Relaxed structures: Ca3BeN2O

In Ca3BeN2O, every Ca atom was replaced by Mg, Zn, Cd or Ba. Each began in the structure of Ca3BeN2O, and the atoms and the lattice relaxed within its symmetry.

Ca3BeN2O (P4/mmm), relaxed in MS1 (VASP):
{"group": "P4/mmm", "cell": {"a": 3.533, "c": 8.162}, "sites": [["Be", "1b", 0, 0, 0.5], ["Ca", "1a", 0, 0, 0], ["Ca", "2h", 0.5, 0.5, 0.2843], ["N", "2g", 0, 0, 0.312], ["O", "1c", 0.5, 0.5, 0]]}

Mg3BeN2O (P4/mmm), relaxed in MS1 (VASP):
{"group": "P4/mmm", "cell": {"a": 3.08, "c": 7.551}, "sites": [["Be", "1b", 0, 0, 0.5], ["Mg", "1a", 0, 0, 0], ["Mg", "2h", 0.5, 0.5, 0.2672], ["N", "2g", 0, 0, 0.2981], ["O", "1c", 0.5, 0.5, 0]]}

Cd3BeN2O (P4/mmm), unstable to distortion according to a learned potential, relaxed in PBEsol (VASP):
{"group": "P4/mmm", "cell": {"a": 3.368, "c": 7.977}, "sites": [["Be", "1b", 0, 0, 0.5], ["Cd", "1a", 0, 0, 0], ["Cd", "2h", 0.5, 0.5, 0.2861], ["N", "2g", 0, 0, 0.3055], ["O", "1c", 0.5, 0.5, 0]]}

Cd3BeN2O (P4/mmm), unstable to distortion according to a learned potential, relaxed in MS1 (VASP):
{"group": "P4/mmm", "cell": {"a": 3.399, "c": 8.034}, "sites": [["Be", "1b", 0, 0, 0.5], ["Cd", "1a", 0, 0, 0], ["Cd", "2h", 0.5, 0.5, 0.2871], ["N", "2g", 0, 0, 0.3081], ["O", "1c", 0.5, 0.5, 0]]}

Ba3BeN2O (P4/mmm), relaxed in MS1 (VASP):
{"group": "P4/mmm", "cell": {"a": 4.065, "c": 8.785}, "sites": [["Ba", "1a", 0, 0, 0], ["Ba", "2h", 0.5, 0.5, 0.295], ["Be", "1b", 0, 0, 0.5], ["N", "2g", 0, 0, 0.3242], ["O", "1c", 0.5, 0.5, 0]]}

Cd3BeN2O (P4/mmm), held on the lattice of Ca3BeN2O, relaxed in r2SCAN (our DFT code):
{"group": "P4/mmm", "cell": {"a": 3.504, "c": 8.11}, "sites": [["Be", "1b", 0, 0, 0.5], ["Cd", "1a", 0, 0, 0], ["Cd", "2h", 0.5, 0.5, 0.2809], ["N", "2g", 0, 0, 0.307], ["O", "1c", 0.5, 0.5, 0]]}

Cd3BeN2O (P4/mmm), held on the lattice of Ca3BeN2O, relaxed in PBEsol (VASP):
{"group": "P4/mmm", "cell": {"a": 3.483, "c": 8.083}, "sites": [["Be", "1b", 0, 0, 0.5], ["Cd", "1a", 0, 0, 0], ["Cd", "2h", 0.5, 0.5, 0.2825], ["N", "2g", 0, 0, 0.3056], ["O", "1c", 0.5, 0.5, 0]]}

Cd3BeN2O (P4/mmm), held on the lattice of Ca3BeN2O, relaxed in MS1 (VASP):
{"group": "P4/mmm", "cell": {"a": 3.534, "c": 8.163}, "sites": [["Be", "1b", 0, 0, 0.5], ["Cd", "1a", 0, 0, 0], ["Cd", "2h", 0.5, 0.5, 0.2831], ["N", "2g", 0, 0, 0.3085], ["O", "1c", 0.5, 0.5, 0]]}
